Relaxed structures: R-3m CaCN2(01-12) on I4/mmm Bi2O2Se(101)

5 cells of CaCN2(01-12) on 4 of Bi2O2Se(101), with [2-201] along [1-1-1]; the film is strained by +3.6% and −2.5% in the plane and −0.2% along its normal. The learned potential PET-MAD placed the film on the substrate, for up to three pairs of terminations. DFT then relaxed up to 6 Å on each side of the interface, with the rest of the substrate held and the rest of the film rigid, and the same atoms of each slab alone.

The strained slab of R-3m CaCN2(01-12) alone (35 C, 35 Ca and 70 N atoms), relaxed in r2SCAN+rVV10:
140
Lattice="1.9422 6.4131 0 -13.5957 6.4131 0 0 0 32" pbc="T T F"
N -4.469 5.029 6.978
N -0.973 6.312 6.978
N -13.014 7.594 6.978
N -9.518 8.877 6.978
N -6.022 10.16 6.978
C 0.331 2.324 7.321
C -8.215 4.889 7.321
C -4.719 6.172 7.321
C -1.223 7.455 7.321
C -9.769 10.02 7.321
Ca -5.711 3.028 7.369
Ca -2.215 4.311 7.369
Ca 1.281 5.594 7.369
Ca -10.761 6.876 7.369
Ca -7.265 8.159 7.369
N -3.419 2.201 7.677
N 0.077 3.484 7.677
N -8.469 6.049 7.677
N -4.973 7.332 7.677
N -10.023 11.18 7.677
N -5.76 3.184 9.762
N -2.264 4.466 9.762
N 1.232 5.749 9.762
N -10.81 7.031 9.762
N -7.314 8.314 9.762
C -0.947 0.455 10.208
Ca -3.47 2.375 10.163
Ca 0.026 3.657 10.163
C -5.997 4.303 10.208
C -2.501 5.586 10.208
Ca -8.52 6.222 10.163
Ca -5.024 7.505 10.163
C -11.047 8.151 10.208
C -7.551 9.434 10.208
Ca -10.074 11.353 10.163
N -1.185 1.575 10.65
N -6.235 5.423 10.65
N -2.739 6.706 10.65
N -11.285 9.271 10.65
N -7.789 10.554 10.65
N -3.567 2.685 12.604
N -0.07 3.968 12.604
N -8.616 6.533 12.604
N -5.12 7.816 12.604
N -10.17 11.664 12.604
Ca -1.29 1.866 13.086
C -3.814 3.791 13.086
C -0.318 5.073 13.086
Ca -6.34 5.714 13.086
C -12.36 6.356 13.086
Ca -2.844 6.997 13.086
C -8.863 7.638 13.086
C -5.367 8.921 13.086
Ca -11.389 9.562 13.086
Ca -7.893 10.845 13.086
N -7.557 3.613 13.568
N -4.061 4.895 13.568
N -0.565 6.178 13.568
N -12.607 7.46 13.568
N -9.111 8.743 13.568
N -1.457 2.135 15.518
N -6.507 5.982 15.518
N -3.011 7.265 15.518
N -11.557 9.83 15.518
N -8.061 11.113 15.518
C -1.705 3.24 16
Ca -7.726 3.88 16
Ca -4.231 5.163 16
C -10.25 5.805 16
Ca -0.735 6.446 16
C -6.754 7.088 16
Ca -12.776 7.728 16
C -3.258 8.37 16
Ca -9.28 9.011 16
C -11.804 10.935 16
N -5.448 3.062 16.482
N -1.952 4.344 16.482
N 1.544 5.627 16.482
N -10.498 6.91 16.482
N -7.002 8.192 16.482
N -7.894 4.149 18.433
N -4.398 5.431 18.433
N -0.902 6.714 18.433
N -12.944 7.997 18.433
N -9.448 9.279 18.433
C 0.404 2.689 18.914
Ca -5.617 3.33 18.914
Ca -2.121 4.612 18.914
C -8.141 5.254 18.914
Ca 1.375 5.895 18.914
C -4.645 6.537 18.914
Ca -10.667 7.178 18.914
C -1.149 7.819 18.914
Ca -7.171 8.46 18.914
C -9.695 10.385 18.914
N -3.339 2.511 19.396
N 0.157 3.794 19.396
N -8.389 6.359 19.396
N -4.893 7.641 19.396
N -9.943 11.489 19.396
N -5.712 3.624 21.356
N -2.216 4.906 21.356
N 1.28 6.189 21.356
N -10.762 7.471 21.356
N -7.266 8.754 21.356
C -0.904 0.888 21.81
C -5.954 4.736 21.81
C -2.458 6.019 21.81
C -11.004 8.584 21.81
C -7.508 9.867 21.81
Ca -3.429 2.816 21.852
Ca 0.067 4.098 21.852
Ca -8.479 6.664 21.852
Ca -4.983 7.946 21.852
Ca -10.033 11.794 21.852
N -1.148 2.002 22.26
N -6.197 5.85 22.26
N -2.701 7.132 22.26
N -11.247 9.697 22.26
N -7.751 10.98 22.26
N -3.483 3.001 24.356
N 0.013 4.284 24.356
N -8.533 6.849 24.356
N -5.037 8.132 24.356
N -10.087 11.98 24.356
Ca -1.194 2.168 24.659
C -3.74 4.153 24.737
Ca -9.74 4.733 24.659
C -0.244 5.436 24.737
Ca -6.244 6.016 24.659
C -12.286 6.718 24.737
Ca -2.748 7.298 24.659
C -8.79 8.001 24.737
C -5.294 9.284 24.737
Ca -11.294 9.864 24.659
N -7.49 4.007 25.088
N -3.994 5.29 25.088
N -0.498 6.572 25.088
N -12.54 7.855 25.088
N -9.044 9.137 25.088
